Relaxed surfaces of Ti3GeN (Cmcm)

Miller indices refer to the conventional cell with roughly a = 3.2 Å, b = 10.5 Å, c = 8.1 Å. A slab's termination, or an adsorbate's site, needn't be the most stable one. Unless it was free, the lattice is the bulk crystal's, which may come from another functional.

A (010) slab with Ge2 beyond the crystal's formula (Ge6N4Ti12), relaxed in r2SCAN:
22
Lattice="3.17 0 0 0 8.0653 0 0 0 25.2395" pbc="T T F"
Ge 1.585 2.016 7.45
Ge 0 6.049 7.464
Ti 1.585 4.355 8.644
Ti 1.585 7.743 8.644
Ti 0 2.016 9.592
N 0 0.012 9.994
N 0 4.021 9.994
Ti 0 6.049 10.487
Ti 1.585 0.344 11.347
Ti 1.585 3.688 11.347
Ge 0 2.016 12.648
Ge 1.585 6.049 12.592
Ti 0 4.377 13.892
Ti 0 7.721 13.892
Ti 1.585 2.016 14.752
N 1.585 4.045 15.246
N 1.585 8.053 15.246
Ti 1.585 6.049 15.647
Ti 0 0.322 16.595
Ti 0 3.71 16.595
Ge 1.585 2.016 17.776
Ge 0 6.049 17.79

A (010) slab with Ge2 beyond the crystal's formula (Ge10N8Ti24), relaxed in r2SCAN:
42
Lattice="6.3399 0 0 0 8.0653 0 0 0 25.2395" pbc="T T F"
Ge 3.206 6.049 7.452
Ge 6.303 6.049 7.453
Ge 1.583 2.016 7.602
Ti 1.585 4.375 8.647
Ti 1.585 7.723 8.647
Ti 4.755 4.391 8.706
Ti 4.755 7.707 8.706
Ti 0.018 2.016 9.622
Ti 3.153 2.016 9.621
N 0.01 0.015 9.997
N 3.16 0.015 9.997
N 0.01 4.017 9.997
N 3.16 4.018 9.997
Ti 3.176 6.049 10.483
Ti 6.333 6.049 10.487
Ti 4.755 0.364 11.35
Ti 4.755 3.668 11.35
Ti 1.586 0.355 11.355
Ti 1.586 3.677 11.355
Ge 0.002 2.016 12.649
Ge 3.168 2.016 12.65
Ge 1.587 6.049 12.59
Ge 4.753 6.049 12.591
Ti 0 4.397 13.89
Ti 3.169 4.388 13.884
Ti 0 7.701 13.89
Ti 3.169 7.71 13.884
Ti 1.579 2.016 14.756
Ti 4.762 2.016 14.752
N 1.595 4.047 15.243
N 4.745 4.048 15.243
N 4.745 8.05 15.243
N 1.595 8.051 15.243
Ti 1.602 6.049 15.619
Ti 4.737 6.049 15.618
Ti 0 0.358 16.534
Ti 0 3.675 16.534
Ti 3.17 0.342 16.592
Ti 3.17 3.69 16.592
Ge 3.172 6.049 17.638
Ge 1.549 2.016 17.788
Ge 4.792 2.016 17.787

A (010) slab with Ge4Ti2 beyond the crystal's formula (Ge12N8Ti26), relaxed in r2SCAN:
46
Lattice="6.3399 0 0 0 8.0653 0 0 0 27.7267" pbc="T T F"
Ti 0 0.526 7.69
Ge 6.339 6.12 8.349
Ge 1.807 1.985 8.644
Ge 4.533 1.985 8.644
Ge 3.17 6.098 8.71
Ti 1.578 4.443 9.883
Ti 4.761 4.443 9.882
Ti 1.573 7.715 9.955
Ti 4.767 7.715 9.955
Ti 6.339 1.994 10.69
Ti 3.17 2.014 10.854
N 3.17 4.037 11.201
N 6.339 4.019 11.171
N 3.17 0.01 11.289
N 0 8.06 11.285
Ti 0.001 6.036 11.759
Ti 3.169 6.041 11.753
Ti 1.573 0.371 12.607
Ti 4.766 0.37 12.607
Ti 1.576 3.658 12.557
Ti 4.763 3.659 12.558
Ge 1.584 6.035 13.836
Ge 4.756 6.032 13.824
Ge 3.171 2.03 13.891
Ge 6.339 2.033 13.902
Ti 3.182 7.694 15.12
Ti 6.329 7.696 15.119
Ti 3.179 4.407 15.17
Ti 6.332 4.406 15.169
Ti 1.586 2.024 15.974
Ti 4.754 2.03 15.967
N 4.755 0.005 16.442
N 1.585 8.055 16.438
N 1.585 4.029 16.526
N 4.756 4.046 16.556
Ti 1.585 6.051 16.872
Ti 4.756 6.071 17.037
Ti 3.182 0.35 17.772
Ti 6.328 0.35 17.772
Ti 3.177 3.623 17.844
Ti 6.333 3.623 17.845
Ge 1.585 1.967 19.017
Ge 0.222 6.08 19.083
Ge 2.948 6.081 19.083
Ge 4.756 1.946 19.378
Ti 4.755 7.539 20.037

A (010) slab with N2Ti6 beyond the crystal's formula (Ge4N6Ti18), relaxed in r2SCAN:
28
Lattice="3.17 0 0 0 8.0653 0 0 0 27.8102" pbc="T T F"
Ti 0 4.537 7.456
Ti 0 7.561 7.456
Ti 1.585 2.016 8.298
N 1.585 4.05 8.64
N 1.585 8.048 8.64
Ti 1.585 6.049 9.237
Ti 0 0.369 10.014
Ti 0 3.664 10.014
Ge 1.585 2.016 11.312
Ge 0 6.049 11.285
Ti 1.585 4.433 12.581
Ti 1.585 7.665 12.581
Ti 0 2.016 13.384
N 0 0 13.905
N 0 4.033 13.905
Ti 0 6.049 14.426
Ti 1.585 0.4 15.23
Ti 1.585 3.633 15.23
Ge 0 2.016 16.525
Ge 1.585 6.049 16.499
Ti 0 4.401 17.796
Ti 0 7.697 17.796
Ti 1.585 2.016 18.573
N 1.585 0.017 19.17
N 1.585 4.016 19.17
Ti 1.585 6.049 19.512
Ti 0 0.505 20.354
Ti 0 3.528 20.354

A (010) slab with N2Ti6 beyond the crystal's formula (Ge10N12Ti36), relaxed in r2SCAN:
58
Lattice="3.17 0 0 0 16.1307 0 0 0 30.4669" pbc="T T F"
Ge 0 14.113 7.408
Ti 1.585 12.465 8.685
Ti 1.585 15.762 8.685
Ti 1.585 4.556 8.805
Ti 1.585 7.544 8.806
Ti 0 2.058 9.646
Ti 0 10.039 9.643
N 0 0.041 9.964
N 0 4.07 9.994
N 0 8.029 9.996
N 0 12.054 9.965
Ti 0 14.113 10.436
Ti 0 6.05 10.599
Ti 1.585 0.366 11.332
Ti 1.585 11.728 11.333
Ti 1.585 3.668 11.369
Ti 1.585 8.433 11.37
Ge 1.585 14.108 12.541
Ge 0 2.004 12.643
Ge 1.585 6.056 12.641
Ge 0 10.093 12.647
Ti 0 4.43 13.914
Ti 0 7.675 13.924
Ti 0 12.506 13.896
Ti 0 15.715 13.887
Ti 1.585 2.01 14.712
Ti 1.585 10.088 14.712
N 1.585 4.033 15.233
N 1.585 12.098 15.233
N 1.585 16.116 15.213
N 1.585 8.08 15.254
Ti 1.585 6.055 15.755
Ti 1.585 14.108 15.755
Ti 0 0.39 16.543
Ti 0 3.635 16.553
Ti 0 8.481 16.58
Ti 0 11.69 16.571
Ge 1.585 2.01 17.825
Ge 0 6.061 17.824
Ge 0 14.103 17.82
Ge 1.585 10.088 17.926
Ti 1.585 4.398 19.098
Ti 1.585 7.699 19.135
Ti 1.585 12.468 19.134
Ti 1.585 15.763 19.097
Ti 0 2.015 19.868
Ti 0 10.083 20.031
N 0 0.037 20.471
N 0 3.995 20.473
N 0 8.024 20.503
N 0 12.142 20.502
Ti 0 6.007 20.821
Ti 0 14.157 20.824
Ti 1.585 0.521 21.661
Ti 1.585 3.51 21.662
Ti 1.585 8.434 21.782
Ti 1.585 11.731 21.781
Ge 0 10.083 23.059
